Monoclinic Al2Si2TeSe from first principles

Al2Si2TeSe was modelled from AlSiTe (R-3m; itself a constructed crystal) by replacing 50% of the Te by Se in an ordered pattern.

Structure relaxed by r2SCAN+rVV10 in the program VASP. Also run on that structure: the hybrid HSE06 (PySCF). Relaxed separately: rev-vdW-DF2 (VASP).

Computing times, on virtual CPUs of a shared Intel Xeon server
Method | k-points | One run
r2SCAN+rVV10 (VASP) | 7×4×2 | not given
rev-vdW-DF2 (VASP) | 7×4×2 | not given
MS2 (GPAW) | 7×4×2 | 1.9 min on 4 CPUs
mTASK (VASP) | 7×4×2 | not given
r2SCANh (VASP) | 4×2×1 | not given
HSE06 (PySCF) | 4×2×1 | not given
One run is the wall time to compute the 12-atom cell from scratch, at fixed geometry with those k-points, plus any analysis of its bands, orbitals and charges, which differs between methods.

The HSE06 k-mesh misses a band edge, which was reached by a step of 0.63 eV along the r2SCAN+rVV10 bands. Spin-orbit coupling is left out of the properties listed below, though the crystal holds Te.

The crystal is monoclinic (P2/m). Its primitive cell in POSCAR format:
Al2Si2TeSe
1.0
3.9027 0 0
0 -6.7341 0.0713
0 2.3662 -11.6037
Al Si Se Te
4 4 2 2
Direct
0 0.7498 0.2561
0.5 0.2353 0.2582
0 0.2502 0.7439
0.5 0.7647 0.7418
0 0.8211 0.4658
0.5 0.3208 0.468
0 0.1789 0.5342
0.5 0.6792 0.532
0.5 0.1242 0.8351
0.5 0.8758 0.1649
0 0.6348 0.8576
0 0.3652 0.1424

Property | Method and value
Band gap (eV) | r2SCAN+rVV10 gives 1.25, HSE06 gives 1.74, rev-vdW-DF2 gives 0.98
Formation energy (eV/atom) | r2SCAN+rVV10 gives −0.430, rev-vdW-DF2 gives −0.377
Volume per atom (Å³) | r2SCAN+rVV10 gives 25.36, rev-vdW-DF2 gives 25.50
Bulk modulus (GPa) | r2SCAN+rVV10 gives 35, rev-vdW-DF2 gives 34
Harmonic-mean hole mass (m_e) | r2SCAN+rVV10 gives 0.39, rev-vdW-DF2 gives 0.33
Shear modulus (GPa) | r2SCAN+rVV10 gives 21, rev-vdW-DF2 gives 20

In r2SCAN+rVV10 the gap is indirect; the valence edge is mainly Si p, Se p and Te p.

At 0 K, rev-vdW-DF2 finds no imaginary vibration at the zone centre.